Relaxed structures from a DFT study of these cases:
- solid Pb(acac)2; molecular crystal, 4 formula units per primitive cell
- gaseous Pb(acac)2; 4 formula units per primitive cell

They can include metastable forms, forms that only their symmetry keeps from distorting, and reference structures, such as a clean host or a free molecule. Many lattices were held, and may come from another functional.

The crystal (PbC10H14O4), relaxed in rev-vdW-DF2 with the lattice free:
{"group": "P2_1/c", "cell": {"a": 7.438, "b": 7.788, "c": 19.295, "beta": 93.59}, "sites": [["C", "4e", 0.0326, 0.5413, 0.6909], ["C", "4e", 0.1093, 0.1305, 0.6043], ["C", "4e", 0.1112, 0.663, 0.1555], ["C", "4e", 0.1451, 0.7011, 0.7026], ["C", "4e", 0.1866, 0.0021, 0.6568], ["C", "4e", 0.2374, 0.6398, 0.5044], ["C", "4e", 0.3129, 0.5516, 0.4426], ["C", "4e", 0.3179, 0.1293, 0.9435], ["C", "4e", 0.3645, 0.0686, 0.4049], ["C", "4e", 0.3728, 0.2408, 0.8914], ["H", "4e", 0.007, 0.6879, 0.1142], ["H", "4e", 0.0101, 0.6924, 0.8751], ["H", "4e", 0.0236, 0.5044, 0.6358], ["H", "4e", 0.0647, 0.0682, 0.555], ["H", "4e", 0.0863, 0.0652, 0.2234], ["H", "4e", 0.0889, 0.6459, 0.4972], ["H", "4e", 0.1063, 0.0674, 0.7951], ["H", "4e", 0.2097, 0.2302, 0.5949], ["H", "4e", 0.2714, 0.5701, 0.5531], ["H", "4e", 0.2747, 0.1905, 0.9905], ["H", "4e", 0.2891, 0.7284, 0.0093], ["H", "4e", 0.294, 0.0383, 0.4518], ["H", "4e", 0.2984, 0.0005, 0.3601], ["H", "4e", 0.4978, 0.5161, 0.0884], ["O", "4e", 0.2597, 0.7004, 0.7553], ["O", "4e", 0.3119, 0.058, 0.7001], ["O", "4e", 0.361, 0.6493, 0.3937], ["O", "4e", 0.4311, 0.1939, 0.833], ["Pb", "4e", 0.4973, 0.6007, 0.2842]]}

A free molecule (10 C, 14 H, 4 O and 1 Pb atoms), relaxed in rev-vdW-DF2:
29
pbc="F F F"
H -2.628 -0.935 0.749
H 1.11 2.649 -0.301
H -2.395 -0.482 -2.662
H -1.645 0.932 -1.905
H -3.119 0.215 -1.175
H -0.995 -2.338 3.349
H -1.741 -3.748 2.584
H -2.649 -2.202 2.671
H 3.205 2.095 -3.016
H 1.552 1.709 -3.513
H 1.844 3.111 -2.434
H 1.493 1.501 2.928
H -0.163 1.109 2.438
H 0.566 2.668 1.928
O -0.175 -1.229 -1.488
O 0.087 -2.844 0.945
O 2.47 -0.043 -1.699
O 1.573 -0.351 1.076
C -1.675 -1.325 0.389
C 1.427 1.606 -0.316
C -1.272 -0.911 -0.89
C -1.019 -2.266 1.215
C 2.019 1.137 -1.51
C 1.288 0.893 0.885
C -2.177 -0.009 -1.692
C -1.659 -2.653 2.528
C 2.159 2.088 -2.676
C 0.764 1.604 2.109
Pb 1.754 -1.981 -0.517

A free molecule (10 C, 14 H, 4 O and 1 Pb atoms), relaxed in rev-vdW-DF2:
29
pbc="F F F"
H 0.033 2.433 1.576
H 1.726 -2.329 -0.054
H 1.879 2.802 -1.311
H 2.311 1.226 -0.627
H 2.033 2.621 0.467
H -2.959 1.331 2.684
H -3.386 2.899 1.983
H -1.841 2.72 2.882
H 2.77 -2.665 -2.078
H 1.677 -3.001 -3.462
H 2.323 -1.369 -3.234
H -0.209 -1.101 2.446
H 0.927 -2.446 2.094
H -0.84 -2.74 2.211
O -0.183 1.198 -1.512
O -2.685 1.328 0.013
O -0.277 -1.504 -2.576
O -1.438 -1.295 0.11
C -0.503 1.989 0.737
C 0.792 -1.972 -0.487
C 0.247 1.74 -0.422
C -1.896 1.81 0.894
C 0.738 -1.879 -1.896
C -0.264 -1.741 0.407
C 1.704 2.13 -0.457
C -2.541 2.227 2.195
C 1.96 -2.261 -2.698
C -0.066 -2.033 1.874
Pb -2.033 -0.121 -1.759
